Relaxed surfaces of Zr4NbGa3 (I4/mcm)

Miller indices refer to the conventional cell with roughly a = 10.8 Å, c = 5.3 Å. A slab's termination, or an adsorbate's site, needn't be the most stable one. Unless it was free, the lattice is the bulk crystal's, which may come from another functional.

A (100) slab (12 Ga, 4 Nb and 16 Zr atoms), relaxed in r2SCAN:
32
Lattice="5.3174 0 0 0 10.7806 0 0 0 25.1596" pbc="T T F"
Zr 0 0.887 7.673
Zr 2.659 9.893 7.673
Ga 0 3.584 8.295
Ga 2.659 7.196 8.295
Zr 2.659 2.41 8.88
Zr 0 8.37 8.88
Ga 1.329 0 9.946
Ga 3.988 0 9.946
Nb 1.329 5.39 9.883
Nb 3.988 5.39 9.883
Zr 0 2.345 10.791
Zr 2.659 8.436 10.791
Ga 2.659 3.666 11.546
Ga 0 7.114 11.546
Zr 2.659 0.866 12.33
Zr 0 9.915 12.33
Zr 0 4.525 12.83
Zr 2.659 6.256 12.83
Ga 0 1.724 13.614
Ga 2.659 9.057 13.614
Zr 2.659 3.045 14.369
Zr 0 7.735 14.369
Ga 1.329 5.39 15.214
Ga 3.988 5.39 15.214
Nb 1.329 0 15.277
Nb 3.988 0 15.277
Zr 0 2.98 16.28
Zr 2.659 7.801 16.28
Ga 2.659 1.806 16.864
Ga 0 8.975 16.864
Zr 2.659 4.503 17.487
Zr 0 6.278 17.487

A (100) slab with OH added as an adsorbate (24 Ga, 1 H, 8 Nb, 1 O and 32 Zr atoms, net moment 0.4 μB), relaxed in r2SCAN with the first 32 atoms held:
66
Lattice="10.6348 0 0 0 10.7806 0 0 0 25.1596" pbc="T T F"
Zr 0 0.887 6.423
Zr 5.317 0.887 6.423
Zr 2.659 9.893 6.423
Zr 7.976 9.893 6.423
Ga 0 3.584 7.045
Ga 5.317 3.584 7.045
Ga 2.659 7.196 7.045
Ga 7.976 7.196 7.045
Zr 2.659 2.41 7.63
Zr 7.976 2.41 7.63
Zr 0 8.37 7.63
Zr 5.317 8.37 7.63
Nb 1.329 5.39 8.633
Nb 3.988 5.39 8.633
Nb 6.647 5.39 8.633
Nb 9.305 5.39 8.633
Ga 1.329 0 8.696
Ga 3.988 0 8.696
Ga 6.647 0 8.696
Ga 9.305 0 8.696
Zr 0 2.345 9.541
Zr 5.317 2.345 9.541
Zr 2.659 8.436 9.541
Zr 7.976 8.436 9.541
Ga 2.659 3.666 10.296
Ga 7.976 3.666 10.296
Ga 0 7.114 10.296
Ga 5.317 7.114 10.296
Zr 2.659 0.866 11.08
Zr 7.976 0.866 11.08
Zr 0 9.915 11.08
Zr 5.317 9.915 11.08
Zr 0.002 4.526 11.597
Zr 5.313 4.523 11.583
Zr 2.655 6.256 11.598
Zr 7.979 6.257 11.582
Ga 0.005 1.716 12.362
Ga 5.322 1.722 12.364
Ga 2.654 9.065 12.356
Ga 7.972 9.057 12.363
Zr 7.985 3.048 13.119
Zr 2.659 3.053 13.11
Zr 5.309 7.731 13.117
Zr 10.628 7.73 13.106
Nb 1.333 -0.001 14.049
Nb 3.983 0.001 14.028
Nb 6.649 0 14.026
Ga 1.331 5.395 14.003
Ga 3.983 5.378 13.989
Ga 6.647 5.39 13.95
Ga 9.305 5.401 13.986
Nb 9.31 10.773 14.031
Zr 0 2.982 14.997
Zr 5.334 2.964 15.028
Zr 2.671 7.819 14.982
Zr 7.961 7.817 15.027
Ga 2.674 1.839 15.613
Ga 7.982 1.801 15.619
Ga 10.633 8.933 15.611
Ga 5.318 8.975 15.62
Zr 7.938 4.501 16.226
Zr 5.345 6.274 16.225
Zr 2.63 4.528 16.321
Zr 0.013 6.25 16.316
O 1.364 5.471 17.814
H 1.764 6.058 18.466

A (100) slab with OH added as an adsorbate (24 Ga, 1 H, 8 Nb, 1 O and 32 Zr atoms, net moment 1.5 μB), relaxed in r2SCAN with the first 32 atoms held:
66
Lattice="10.6348 0 0 0 10.7806 0 0 0 25.1596" pbc="T T F"
Zr 0 0.887 6.423
Zr 5.317 0.887 6.423
Zr 2.659 9.893 6.423
Zr 7.976 9.893 6.423
Ga 0 3.584 7.045
Ga 5.317 3.584 7.045
Ga 2.659 7.196 7.045
Ga 7.976 7.196 7.045
Zr 2.659 2.41 7.63
Zr 7.976 2.41 7.63
Zr 0 8.37 7.63
Zr 5.317 8.37 7.63
Nb 1.329 5.39 8.633
Nb 3.988 5.39 8.633
Nb 6.647 5.39 8.633
Nb 9.305 5.39 8.633
Ga 1.329 0 8.696
Ga 3.988 0 8.696
Ga 6.647 0 8.696
Ga 9.305 0 8.696
Zr 0 2.345 9.541
Zr 5.317 2.345 9.541
Zr 2.659 8.436 9.541
Zr 7.976 8.436 9.541
Ga 2.659 3.666 10.296
Ga 7.976 3.666 10.296
Ga 0 7.114 10.296
Ga 5.317 7.114 10.296
Zr 2.659 0.866 11.08
Zr 7.976 0.866 11.08
Zr 0 9.915 11.08
Zr 5.317 9.915 11.08
Zr 0.007 4.525 11.584
Zr 5.317 4.52 11.579
Zr 2.667 6.263 11.583
Zr 7.984 6.261 11.571
Ga 0.011 1.729 12.366
Ga 5.314 1.718 12.368
Ga 2.653 9.05 12.38
Ga 7.971 9.057 12.353
Zr 2.661 3.043 13.137
Zr 7.98 3.039 13.111
Zr 0.006 7.74 13.128
Zr 5.315 7.74 13.12
Ga 6.667 5.385 13.936
Nb 9.294 0.014 14.003
Ga 1.326 5.389 13.956
Ga 4.005 5.399 13.966
Ga 9.294 5.398 13.953
Nb 1.334 10.775 14.039
Nb 3.975 10.77 14.038
Nb 6.633 10.762 14.029
Zr 0.008 3.015 15.035
Zr 5.343 2.976 15.028
Zr 7.932 7.836 15.003
Zr 2.635 7.78 15.06
Ga 2.667 1.819 15.64
Ga 7.986 1.79 15.614
Ga 5.257 8.955 15.647
Ga 10.545 9.002 15.606
Zr 2.699 4.538 16.204
Zr 7.99 4.479 16.238
Zr 5.444 6.252 16.218
Zr 10.583 6.329 16.213
O 1.954 6.421 17.126
H 2.189 6.87 17.945
